Relaxed crystal structures

Cu2MgSnSe4 (Pmn21), relaxed in r2SCAN:
{"group": "Pmn2_1", "cell": {"a": 8.169, "b": 7.024, "c": 6.703}, "sites": [["Cu", "4b", 0.2502, 0.1702, 0], ["Mg", "2a", 0, 0.3342, 0.4959], ["Sn", "2a", 0, 0.6693, 0.9968], ["Se", "2a", 0, 0.3198, 0.8822], ["Se", "2a", 0, 0.6851, 0.3819], ["Se", "4b", 0.2496, 0.8505, 0.8599]]}
